Relaxed crystal structures

ZnZrN2 (R-3m), relaxed in HSE06:
{"group": "R-3m", "cell": {"a": 3.227, "c": 15.007}, "sites": [["Zn", "3a", 0, 0, 0], ["Zr", "3b", 0, 0, 0.5], ["N", "6c", 0, 0, 0.2452]]}

ZrSnN2 (P2/m), relaxed in HSE06:
{"group": "P2/m", "cell": {"a": 5.53, "b": 3.29, "c": 8.465, "beta": 98.44}, "sites": [["Zr", "1a", 0, 0, 0], ["Zr", "1e", 0.5, 0.5, 0], ["N", "2m", 0.3694, 0, 0.1356], ["N", "2n", 0.8576, 0.5, 0.1467], ["Sn", "2m", 0.7038, 0, 0.3067]]}

CuZr2N3 (R-3m), relaxed in HSE06:
{"group": "R-3m", "cell": {"a": 3.307, "c": 24.983}, "sites": [["Cu", "3b", 0, 0, 0.5], ["Zr", "6c", 0, 0, 0.2761], ["N", "3a", 0, 0, 0], ["N", "6c", 0, 0, 0.4257]]}

KZr2N3 (P-3m1), relaxed in HSE06:
{"group": "P-3m1", "cell": {"a": 3.287, "c": 9.066}, "sites": [["K", "1b", 0, 0, 0.5], ["Zr", "2d", "1/3", "2/3", 0.157], ["N", "1a", 0, 0, 0], ["N", "2d", "2/3", "1/3", 0.2629]]}

CsZr2N3 (I4/mmm), relaxed in HSE06:
{"group": "I4/mmm", "cell": {"a": 4.23, "c": 10.96}, "sites": [["Cs", "2b", 0, 0, 0.5], ["Zr", "4e", 0, 0, 0.1833], ["N", "2a", 0, 0, 0], ["N", "4d", 0, 0.5, 0.25]]}

CsZr2N3 (I4/mmm), relaxed in HSEsol:
{"group": "I4/mmm", "cell": {"a": 4.202, "c": 10.883}, "sites": [["Cs", "2b", 0, 0, 0.5], ["Zr", "4e", 0, 0, 0.1837], ["N", "2a", 0, 0, 0], ["N", "4d", 0, 0.5, 0.25]]}

Zr2N2Te (I4/mmm), relaxed in HSE06:
{"group": "I4/mmm", "cell": {"a": 3.784, "c": 12.075}, "sites": [["Te", "2a", 0, 0, 0], ["Zr", "4e", 0, 0, 0.329], ["N", "4d", 0, 0.5, 0.25]]}

Zr2TiN4 (Pnma), relaxed in HSE06:
{"group": "Pnma", "cell": {"a": 9.391, "b": 3.081, "c": 10.847}, "sites": [["Zr", "4c", 0.7544, 0.25, 0.6581], ["Zr", "4c", 0.407, 0.25, 0.1085], ["Ti", "4c", 0.4421, 0.25, 0.6119], ["N", "4c", 0.1915, 0.25, 0.1887], ["N", "4c", 0.1343, 0.25, 0.4587], ["N", "4c", 0.5527, 0.25, 0.7717], ["N", "4c", 0.4148, 0.25, 0.4281]]}

ThZr2N4 (Cmcm), relaxed in HSE06:
{"group": "Cmcm", "cell": {"a": 3.277, "b": 10.702, "c": 10.715}, "sites": [["Th", "4c", 0, 0.3916, 0.25], ["Zr", "8f", 0, 0.1343, 0.067], ["N", "4c", 0, 0.0453, 0.25], ["N", "4b", 0, 0.5, 0], ["N", "8f", 0, 0.2329, 0.6126]]}

RbZr2N3 (I4/mmm), relaxed in HSE06:
{"group": "I4/mmm", "cell": {"a": 4.162, "c": 11.01}, "sites": [["Rb", "2b", 0, 0, 0.5], ["Zr", "4e", 0, 0, 0.182], ["N", "2a", 0, 0, 0], ["N", "4d", 0, 0.5, 0.25]]}

ThZr2N4 (Pnma), relaxed in HSE06:
{"group": "Pnma", "cell": {"a": 9.796, "b": 3.305, "c": 11.499}, "sites": [["Th", "4c", 0.7546, 0.25, 0.6514], ["Zr", "4c", 0.4244, 0.25, 0.112], ["Zr", "4c", 0.4223, 0.25, 0.6071], ["N", "4c", 0.2096, 0.25, 0.1775], ["N", "4c", 0.1292, 0.25, 0.4685], ["N", "4c", 0.523, 0.25, 0.7845], ["N", "4c", 0.4225, 0.25, 0.4219]]}
